Relaxed surfaces of CoMnSi4 (Cmce)

Miller indices refer to the conventional cell with roughly a = 9.8 Å, b = 7.8 Å, c = 7.8 Å. A slab's termination, or an adsorbate's site, needn't be the most stable one. Unless it was free, the lattice is the bulk crystal's, which may come from another functional.

A (110) slab (8 Co, 8 Mn and 32 Si atoms), relaxed in r2SCAN:
48
Lattice="6.2572 0 0 0 7.7776 0 0 0 25.5358" pbc="T T F"
Si 3.692 5.609 7.33
Si 0.628 4.318 7.374
Si 0.928 0.405 7.54
Si 4.178 2.122 7.727
Mn 5.763 6.294 7.857
Co 3.221 7.739 8.096
Co 2.666 3.873 8.436
Mn 0.113 2.411 8.549
Si 1.733 6.038 8.641
Si 4.954 4.226 8.821
Si 5.236 0.412 9.081
Si 2.233 1.741 9.214
Si 6.075 6.019 10.181
Si 3.085 7.379 10.344
Si 3.31 3.482 10.606
Si 0.299 1.767 10.762
Mn 1.932 5.361 10.885
Co 5.615 3.895 11.039
Co 5.105 0 11.446
Mn 2.517 1.471 11.612
Si 4.165 5.65 11.706
Si 1.131 7.384 11.873
Si 1.366 3.498 12.171
Si 4.642 2.125 12.289
Si 2.237 5.653 13.247
Si 5.513 4.28 13.365
Si 5.748 0.394 13.663
Si 2.715 2.128 13.83
Mn 4.362 6.307 13.924
Co 1.774 0 14.089
Co 1.264 3.882 14.497
Mn 4.947 2.416 14.651
Si 0.323 6.01 14.774
Si 3.569 4.295 14.93
Si 3.794 0.399 15.192
Si 0.804 1.759 15.355
Si 4.646 6.036 16.322
Si 1.643 7.366 16.455
Si 1.925 3.551 16.715
Si 5.146 1.739 16.895
Mn 0.51 5.367 16.986
Co 4.214 3.905 17.1
Co 3.659 0.038 17.44
Mn 1.117 1.483 17.679
Si 2.701 5.656 17.809
Si 5.951 7.373 17.996
Si 3.188 2.168 18.206
Si 6.252 3.459 18.162

A (101) slab (16 Co, 16 Mn and 64 Si atoms), relaxed in r2SCAN:
96
Lattice="7.7894 0 0 0 12.507 0 0 0 25.529" pbc="T T F"
Si 5.647 3.605 7.325
Si 2.143 9.859 7.325
Si 3.447 0.618 7.367
Si 4.343 6.871 7.367
Si 7.381 0.927 7.524
Si 0.409 7.181 7.524
Si 2.141 4.121 7.808
Mn 6.318 5.74 7.838
Si 5.649 10.374 7.808
Mn 1.471 11.994 7.838
Co 7.756 3.206 8.111
Co 0.034 9.46 8.111
Co 3.901 2.625 8.434
Co 3.888 8.878 8.434
Mn 5.361 0.077 8.554
Si 1.723 1.773 8.572
Mn 2.428 6.33 8.554
Si 6.067 8.027 8.572
Si 4.255 4.947 8.789
Si 3.534 11.2 8.789
Si 0.403 5.242 9.065
Si 7.387 11.496 9.065
Si 6.022 2.189 9.281
Si 1.767 8.443 9.281
Si 6.048 6.056 10.161
Si 1.742 12.309 10.161
Si 0.377 3.07 10.348
Si 7.413 9.323 10.348
Si 4.27 3.28 10.615
Si 3.52 9.534 10.615
Si 6.01 0.251 10.796
Si 1.779 6.504 10.796
Mn 2.402 1.925 10.857
Mn 5.388 8.179 10.857
Co 3.92 5.594 11.03
Co 3.869 11.847 11.03
Co 0.006 5.088 11.445
Co 7.783 11.341 11.445
Mn 6.295 2.489 11.624
Mn 1.494 8.743 11.624
Si 2.142 4.155 11.682
Si 5.648 10.409 11.682
Si 0.373 1.135 11.86
Si 7.416 7.389 11.86
Si 4.253 1.357 12.15
Si 3.536 7.61 12.15
Si 5.667 4.637 12.293
Si 2.122 10.89 12.293
Si 2.122 2.202 13.236
Si 5.667 8.456 13.236
Si 3.536 5.483 13.379
Si 4.253 11.736 13.379
Si 7.416 5.704 13.669
Si 0.373 11.957 13.669
Si 5.648 2.684 13.847
Si 2.142 8.938 13.847
Mn 1.494 4.35 13.905
Mn 6.295 10.604 13.905
Co 7.783 1.752 14.084
Co 0.006 8.005 14.084
Co 3.869 1.245 14.499
Co 3.92 7.499 14.499
Si 6.01 0.335 14.732
Mn 5.388 4.914 14.672
Si 1.779 6.588 14.732
Mn 2.402 11.168 14.672
Si 3.52 3.559 14.914
Si 4.27 9.812 14.914
Si 7.413 3.769 15.18
Si 0.377 10.023 15.18
Si 1.742 0.784 15.368
Si 6.048 7.037 15.368
Si 1.767 4.65 16.248
Si 6.022 10.903 16.248
Si 7.387 1.597 16.464
Si 0.403 7.851 16.464
Si 3.534 1.893 16.74
Si 4.255 8.146 16.74
Mn 5.361 0.509 16.975
Si 6.067 5.066 16.957
Mn 2.428 6.762 16.975
Si 1.723 11.319 16.957
Co 3.888 4.215 17.095
Co 3.901 10.468 17.095
Co 0.034 3.633 17.418
Co 7.756 9.887 17.418
Mn 1.471 1.099 17.69
Si 5.649 2.718 17.721
Mn 6.318 7.353 17.69
Si 2.141 8.972 17.721
Si 0.409 5.912 18.005
Si 7.381 12.166 18.005
Si 2.143 3.234 18.204
Si 4.343 6.221 18.162
Si 5.647 9.488 18.204
Si 3.447 12.475 18.162

A (211) slab (24 Co, 24 Mn and 96 Si atoms), relaxed in r2SCAN:
144
Lattice="11.0076 0 0 0.0167 14.7344 0 0 0 24.31" pbc="T T F"
Mn 0.042 5.703 7.203
Si 1.295 7.744 7.306
Si 9.896 7.731 7.335
Si 1.327 11.403 7.424
Si 4.2 11.386 7.397
Si 6.491 0.525 7.453
Si 10.053 0.619 7.476
Co 5.535 2.666 7.513
Co 0.027 2.795 7.502
Si 1.811 4.251 7.504
Si 9.263 4.316 7.484
Si 10.015 11.844 7.627
Mn 4.911 13.527 7.59
Mn 0.627 13.599 7.582
Si 4.226 4.585 7.741
Si 6.801 4.596 7.743
Si 3.708 8.105 7.702
Si 7.274 8.138 7.727
Si 6.514 11.795 7.671
Si 3.976 0.994 7.839
Si 1.536 1.077 7.796
Co 0.047 9.643 7.936
Co 5.486 9.567 7.892
Mn 5.51 6.63 7.956
Mn 8.266 0.407 8.963
Si 7.04 2.439 9.137
Si 9.495 2.45 9.121
Si 1.27 6.09 9.136
Si 9.784 6.077 9.144
Co 2.78 12.125 9.121
Si 7.299 10 9.243
Co 8.28 12.136 9.158
Si 3.73 9.948 9.306
Si 6.519 13.666 9.282
Si 10.054 13.663 9.29
Mn 8.922 8.237 9.393
Si 0.996 2.834 9.532
Si 4.533 2.82 9.512
Si 3.766 6.434 9.489
Si 7.258 6.441 9.454
Mn 2.111 8.216 9.469
Si 9.778 10.384 9.647
Si 1.533 14.071 9.619
Co 2.774 4.313 9.716
Co 8.276 4.343 9.705
Si 1.259 10.384 9.688
Si 4.017 14.045 9.661
Mn 2.761 1.356 9.908
Mn 5.531 9.776 10.774
Si 4.291 11.831 10.93
Si 7.033 0.758 10.986
Si 9.505 0.79 10.98
Co 0.012 6.813 10.99
Co 5.532 6.814 10.988
Si 6.757 11.828 10.95
Si 4.563 4.66 11.142
Si 7.307 8.308 11.149
Si 0.996 4.656 11.162
Si 3.756 8.31 11.16
Si 4.545 1.171 11.348
Mn 6.187 2.915 11.266
Mn 10.362 2.922 11.274
Si 1.787 12.244 11.293
Si 9.246 12.252 11.301
Si 0.971 1.161 11.365
Si 7.042 5.061 11.515
Si 9.502 5.081 11.514
Si 1.25 8.724 11.548
Si 9.778 8.736 11.493
Co 0.022 13.747 11.467
Co 5.534 13.741 11.471
Mn 0.013 10.77 11.675
Mn 2.777 4.477 12.635
Co 2.768 1.5 12.843
Co 8.263 1.506 12.839
Si 1.54 6.523 12.762
Si 4.019 6.511 12.817
Si 4.295 10.166 12.796
Si 6.755 10.186 12.795
Si 1.818 14.086 12.945
Si 1.003 3.004 13.017
Si 4.551 2.996 13.009
Mn 3.435 12.325 13.036
Mn 7.61 12.332 13.045
Si 9.252 14.076 12.962
Si 1.793 10.591 13.148
Si 6.49 6.939 13.161
Si 10.041 6.937 13.15
Si 9.234 10.588 13.168
Co 2.778 8.434 13.32
Co 8.265 8.433 13.322
Si 4.292 14.457 13.33
Si 6.765 14.489 13.324
Si 7.041 3.419 13.36
Si 9.506 3.416 13.38
Mn 8.266 5.471 13.536
Mn 0.028 13.891 14.402
Si 9.78 1.202 14.65
Si 1.531 4.863 14.622
Co 0.016 10.934 14.594
Co 5.521 10.904 14.605
Si 1.256 1.176 14.691
Si 4.02 4.863 14.663
Mn 0.679 7.031 14.841
Si 10.031 8.813 14.821
Si 1.793 12.413 14.778
Si 9.264 12.427 14.798
Mn 4.875 7.01 14.917
Si 6.54 8.807 14.856
Si 3.743 1.584 15.02
Si 7.278 1.581 15.029
Si 10.067 5.299 15.004
Si 6.498 5.247 15.067
Co 0.009 3.122 15.189
Co 5.517 3.111 15.152
Si 1.52 9.157 15.174
Si 4.013 9.171 15.166
Si 4.303 12.797 15.189
Si 6.758 12.808 15.173
Mn 5.514 0.106 15.347
Co 2.743 5.604 16.374
Co 8.311 5.68 16.418
Mn 8.287 8.617 16.354
Si 1.253 14.17 16.514
Si 9.822 14.253 16.471
Si 7.283 3.452 16.639
Si 6.523 7.109 16.583
Si 10.089 7.142 16.609
Si 6.996 10.651 16.567
Si 9.571 10.663 16.569
Mn 2.162 1.648 16.728
Mn 8.886 1.72 16.72
Si 3.782 3.403 16.683
Si 4.535 10.931 16.826
Si 0.978 10.996 16.806
Co 2.762 12.452 16.808
Co 8.262 12.581 16.797
Si 3.744 14.628 16.834
Si 1.463 3.844 16.886
Si 9.597 3.861 16.913
Si 7.306 14.722 16.857
Si 1.494 7.503 17.004
Si 3.901 7.516 16.975
Mn 2.748 9.544 17.107

A (001) slab (8 Co, 8 Mn and 32 Si atoms), relaxed in r2SCAN with the first 19 atoms held:
48
Lattice="6.2572 0 0 -1.4088 6.0966 0 0 0 28.7575" pbc="T T F"
Co 4.081 1.731 11.422
Co 0.767 4.366 11.422
Si 2.07 0.601 11.816
Si 0.12 2.152 11.816
Mn 3.346 4.207 12.894
Si 5.059 0.469 13.186
Si -0.682 5.035 13.186
Si 3.151 1.987 13.548
Si 1.226 3.517 13.548
Mn 0.922 1.159 13.84
Si 4.494 3.649 14.918
Si 2.544 5.2 14.918
Co 4.6 1.318 15.311
Co 0.248 4.779 15.311
Si 2.305 0.896 15.705
Si 0.355 2.447 15.705
Mn 3.927 4.938 16.783
Si 3.622 2.58 17.075
Si 1.698 4.11 17.075
Si 4.592 3.478 7.255
Si 2.355 5.257 7.255
Co 4.508 1.289 7.688
Co 0.241 4.683 7.688
Si 2.205 0.905 7.856
Si 0.385 2.353 7.856
Mn 3.932 4.944 8.93
Si 3.578 2.554 9.292
Si 1.683 4.062 9.292
Si 5.552 1.067 9.65
Si -0.21 5.649 9.65
Mn 1.491 1.874 10.006
Si 4.723 3.945 11.028
Si 2.78 5.49 11.028
Si 5.525 1.064 17.443
Si -0.207 5.622 17.443
Mn 1.495 1.88 17.724
Si 4.74 3.959 18.823
Si 2.791 5.51 18.823
Co 4.071 1.751 19.178
Co 0.79 4.361 19.178
Si 2.057 0.583 19.613
Si 0.105 2.136 19.613
Mn 3.379 4.248 20.638
Si 5.015 0.469 21.021
Si -0.672 4.992 21.021
Si 3.125 2 21.331
Si 1.245 3.496 21.331
Mn 0.937 1.178 21.567
